Relaxed crystal structures

Ba3InSe4Cl (I4/mcm), relaxed in r2SCAN:
{"group": "I4/mcm", "cell": {"a": 8.607, "c": 15.214}, "sites": [["Ba", "4a", 0, 0, 0.25], ["Ba", "8h", 0.1539, 0.6539, 0], ["In", "4b", 0, 0.5, 0.25], ["Se", "16l", 0.1613, 0.6613, 0.3576], ["Cl", "4c", 0, 0, 0]]}

Ba3InTe4I (I4/mcm), relaxed in r2SCAN:
{"group": "I4/mcm", "cell": {"a": 9.308, "c": 16.204}, "sites": [["Ba", "4a", 0, 0, 0.25], ["Ba", "8h", 0.1479, 0.6479, 0], ["In", "4b", 0, 0.5, 0.25], ["Te", "16l", 0.1621, 0.6621, 0.3579], ["I", "4c", 0, 0, 0]]}

Rb3InTeI4 (R3m), relaxed in r2SCAN:
{"group": "R3m", "cell": {"a": 11.156, "c": 13.818}, "sites": [["Rb", "9b", 0.8349, 0.1651, 0.1667], ["In", "3a", 0, 0, 0.5276], ["Te", "3a", 0, 0, 0.7187], ["I", "9b", 0.8702, 0.1298, 0.4327], ["I", "3a", 0, 0, 0.0081]]}

Rb5In4I9 (I4/mmm), relaxed in r2SCAN:
{"group": "I4/mmm", "cell": {"a": 15.321, "c": 7.221}, "sites": [["Rb", "2a", 0, 0, 0], ["Rb", "8h", 0.3325, 0.3325, 0], ["In", "8i", 0.3351, 0, 0], ["I", "2b", 0, 0, 0.5], ["I", "8h", 0.1667, 0.1667, 0], ["I", "8j", 0.1562, 0.5, 0]]}

Rb5In4I9 (P4), relaxed in r2SCAN:
{"group": "P4", "cell": {"a": 11.477, "c": 7.336}, "sites": [["In", "4d", 0.3118, 0.9041, 0.03], ["I", "4d", 0.3103, 0.8979, 0.4556], ["Rb", "4d", 0.391, 0.1973, 0.5238], ["I", "4d", 0.4186, 0.1858, 0.0233], ["Rb", "1b", 0.5, 0.5, 0.0325], ["I", "1b", 0.5, 0.5, 0.5327]]}

Rb5In4I9 (P-3m1), relaxed in r2SCAN:
{"group": "P-3m1", "cell": {"a": 5.117, "c": 37.513}, "sites": [["Rb", "1a", 0, 0, 0], ["Rb", "2d", "1/3", "2/3", 0.2208], ["Rb", "2d", "1/3", "2/3", 0.5584], ["In", "2c", 0, 0, 0.3312], ["In", "2d", "1/3", "2/3", 0.8896], ["I", "1b", 0, 0, 0.5], ["I", "2c", 0, 0, 0.1625], ["I", "2d", "1/3", "2/3", 0.0582], ["I", "2d", "1/3", "2/3", 0.3833], ["I", "2d", "1/3", "2/3", 0.721]]}

Rb5Tl2In2I9 (Immm), relaxed in r2SCAN:
{"group": "Immm", "cell": {"a": 15.337, "b": 15.356, "c": 7.232}, "sites": [["Rb", "2a", 0, 0, 0], ["Rb", "8n", 0.3327, 0.3324, 0], ["In", "4e", 0.3352, 0, 0], ["Tl", "4g", 0, 0.3343, 0], ["I", "2c", 0, 0, 0.5], ["I", "8n", 0.1662, 0.1671, 0], ["I", "4f", 0.159, 0.5, 0], ["I", "4h", 0.5, 0.1561, 0]]}

AgIn3Te5 (C222), relaxed in r2SCAN:
{"group": "C222", "cell": {"a": 6.432, "b": 31.411, "c": 6.333}, "sites": [["In", "2a", 0, 0, 0], ["In", "2c", 0.5, 0, 0.5], ["In", "4g", 0, 0.6046, 0], ["Ag", "4g", 0, 0.1944, 0], ["In", "4h", 0, 0.6996, 0.5], ["Te", "8l", 0.2296, 0.0544, 0.2697], ["Te", "8l", 0.2312, 0.1445, 0.7236], ["Te", "4k", 0.25, 0.25, 0.2351]]}

Rb5Tl2In2I9 (P-3m1), relaxed in r2SCAN:
{"group": "P-3m1", "cell": {"a": 5.122, "c": 37.583}, "sites": [["Rb", "1a", 0, 0, 0], ["Rb", "2d", "1/3", "2/3", 0.2217], ["Rb", "2d", "1/3", "2/3", 0.5582], ["In", "2c", 0, 0, 0.3317], ["Tl", "2d", "1/3", "2/3", 0.8892], ["I", "1b", 0, 0, 0.5], ["I", "2c", 0, 0, 0.1637], ["I", "2d", "1/3", "2/3", 0.058], ["I", "2d", "1/3", "2/3", 0.3837], ["I", "2d", "1/3", "2/3", 0.7203]]}

Rb5Tl2In2I9 (P-6m2), relaxed in r2SCAN:
{"group": "P-6m2", "cell": {"a": 5.084, "c": 38.188}, "sites": [["Rb", "1a", 0, 0, 0], ["I", "2h", "1/3", "2/3", 0.0594], ["Tl", "2i", "2/3", "1/3", 0.1121], ["I", "2g", 0, 0, 0.1646], ["Rb", "2h", "1/3", "2/3", 0.2222], ["I", "2i", "2/3", "1/3", 0.2798], ["In", "2g", 0, 0, 0.3316], ["I", "2h", "1/3", "2/3", 0.3833], ["Rb", "2i", "2/3", "1/3", 0.4411], ["I", "1b", 0, 0, 0.5]]}
